Relaxed structures from a DFT study of an ordered monolayer of the phosphonic acid C10H6F17O3P (R-PO(OH)2 → RPO3H* + H*, R = 1H,1H,2H,2H-perfluorodecyl, H* on a surface anion) on bare α-Al2O3(0001)

They can include metastable forms, forms that only their symmetry keeps from distorting, and reference structures, such as a clean host or a free molecule. Many lattices were held, and may come from another functional. Learned potentials proposed many of the starting structures, and made any amorphous part.

A slab (40 Al, 20 C, 34 F, 12 H, 66 O and 2 P atoms), relaxed in rev-vdW-DF2 with the first 25 atoms held:
174
Lattice="-9.881 7.7793 0 -2.6948 -7.7793 0 0 0 42" pbc="T T F"
Al -2.694 -7.779 1
Al -3.592 -3.111 1
Al -8.084 -1.556 1
Al -4.49 1.556 1
Al -8.982 3.112 1
O -5.887 -5.154 1.137
O -3.316 -4.77 1.137
O -7.807 -3.214 1.137
O -5.167 -2.522 1.137
O -2.294 -2.043 1.137
O -9.658 -0.966 1.137
O -6.786 -0.487 1.137
O -4.214 -0.102 1.137
O -1.574 0.59 1.137
O -11.277 1.069 1.137
O -8.705 1.453 1.137
O -6.065 2.146 1.137
O -10.557 3.702 1.137
O -7.684 4.181 1.137
O -9.604 6.121 1.137
Al -1.796 -5.186 2.002
Al -6.287 -3.63 2.002
Al -2.694 -0.518 2.002
Al -7.185 1.038 2.002
Al -8.084 5.705 2.002
Al -4.489 -5.701 2.3
Al -5.389 -1.036 2.294
Al -9.882 0.521 2.302
Al -6.29 3.63 2.299
Al -10.775 5.181 2.305
O -2.917 -6.154 3.296
O -4.886 -4.111 3.312
O -2.075 -3.729 3.321
O -6.562 -2.179 3.283
O -3.82 -1.486 3.319
O -1.302 -1.008 3.29
O -11.067 -0.626 3.275
O -8.302 0.078 3.273
O -5.775 0.567 3.292
O -2.987 0.931 3.3
O -10.278 2.128 3.314
O -7.463 2.498 3.322
O -4.704 3.172 3.296
O -9.193 4.72 3.316
O -6.693 5.209 3.285
Al -8.094 -1.554 4.138
Al -3.59 -3.118 4.233
Al -4.5 1.563 4.173
Al -8.978 3.116 4.241
Al -9.872 7.769 4.159
Al -6.292 -3.628 4.633
Al -2.706 -0.525 4.614
Al -7.208 1.068 4.634
Al -11.656 2.591 4.646
Al -8.069 5.682 4.654
O -7.808 -3.012 5.449
O -9.465 -1.06 5.43
O -6.942 -0.569 5.412
O -3.298 -4.528 5.52
O -4.955 -2.653 5.53
O -2.538 -2.134 5.526
O -1.406 0.454 5.458
O -11.458 0.943 5.471
O -8.725 1.688 5.511
O -5.872 2.027 5.546
O -3.345 2.505 5.505
O -9.614 6.294 5.476
O -4.201 0.133 5.566
O -10.363 3.623 5.576
O -7.888 4.068 5.607
Al -4.416 -5.708 6.306
Al -5.398 -1.064 6.306
Al -1.003 -2.581 6.361
Al -9.886 0.532 6.488
Al -6.282 3.611 6.575
Al -8.069 -1.549 6.667
Al -9.837 7.722 6.744
Al -4.495 1.632 6.777
Al -8.943 3.078 6.918
Al -3.636 -3.085 7.015
O -3.162 -6.277 7.527
O -6.49 -1.868 7.501
O -8.495 -0.044 7.54
O -9.133 -2.671 7.591
O -1.058 -1.211 7.603
O -11.031 -0.433 7.639
O -10.161 2.034 7.73
O -4.826 3.121 7.691
O -2.035 -3.603 7.758
O -5.598 0.501 7.832
O -2.969 1.163 7.767
O -7.428 2.546 7.77
O -4.853 -4.147 7.886
O -3.872 -1.437 7.85
O -9.098 4.66 8.108
Al -1.896 -5.312 8.247
Al -6.458 -3.406 8.302
Al -2.449 -0.502 8.321
H -2.651 1.935 8.323
H -5.133 -0.198 8.366
Al -7.314 0.894 8.361
Al -7.737 5.898 8.383
H -9.938 4.794 8.596
O -7.163 -2.666 9.872
O -7.388 -0.056 9.942
O -1.749 0.164 9.9
O -2.365 -5.912 9.973
O -9.535 -1.529 9.973
P -7.995 -1.445 10.323
O -9.345 7.105 10.359
P -3.088 -7.166 10.486
H -11.063 -0.572 10.509
F -5.273 3.182 11.74
C -7.967 -1.451 12.134
C -3.407 -6.896 12.247
H -2.049 -0.851 12.184
H -4.024 -5.984 12.309
H -6.988 4.978 12.349
H -6.913 -1.411 12.45
H -8.424 -0.496 12.443
H -2.454 -6.66 12.749
C -8.719 -2.594 12.839
C -1.452 -0.292 12.92
C -5.265 3.869 12.931
F -9.379 6.067 12.854
F -5.016 0.89 13.079
F -2.101 -3.004 13.235
F -6.632 -3.696 13.269
C -0.533 -1.252 13.649
F -7.161 2.629 13.624
F -9.828 3.399 13.57
H -2.152 0.089 13.68
H -8.941 -2.277 13.871
C -5.877 2.917 14.013
C -1.27 -2.509 14.208
C -5.129 1.561 14.265
F -4.693 -1.333 14.509
F -7.033 0.211 14.743
F -3.871 1.835 14.73
C -10.214 4.102 14.676
F -9.824 7.173 14.718
F -10.161 1.043 14.784
F -2.252 -4.995 15.176
F -5.929 3.593 15.204
F -2.041 -2.101 15.262
C -5.845 0.603 15.295
F -9.106 4.623 15.276
F -4.826 -3.71 15.744
C -5.017 -0.681 15.667
C -10.904 3.114 15.682
C -10.101 1.788 15.928
F -6.953 -2.037 16.048
F -9.923 -1.142 16.122
F -8.797 2.103 16.182
F -3.875 -0.281 16.296
F -6.091 1.285 16.448
C -5.76 -1.692 16.615
C -4.977 -3.016 16.908
F -11.067 3.751 16.876
F -11.98 0.771 17.001
C -10.633 0.939 17.139
C -9.952 -0.466 17.307
F -3.747 -2.715 17.417
F -6.925 -4.287 17.557
F -8.669 -0.258 17.724
F -5.992 -1.069 17.807
C -5.666 -3.978 17.936
F -9.168 5.983 17.913
F -4.94 -5.12 17.993
C -10.645 -1.41 18.346
F -10.395 1.634 18.29
F -7.177 5.269 18.497
F -5.701 -3.427 19.167
F -10.776 -0.801 19.544
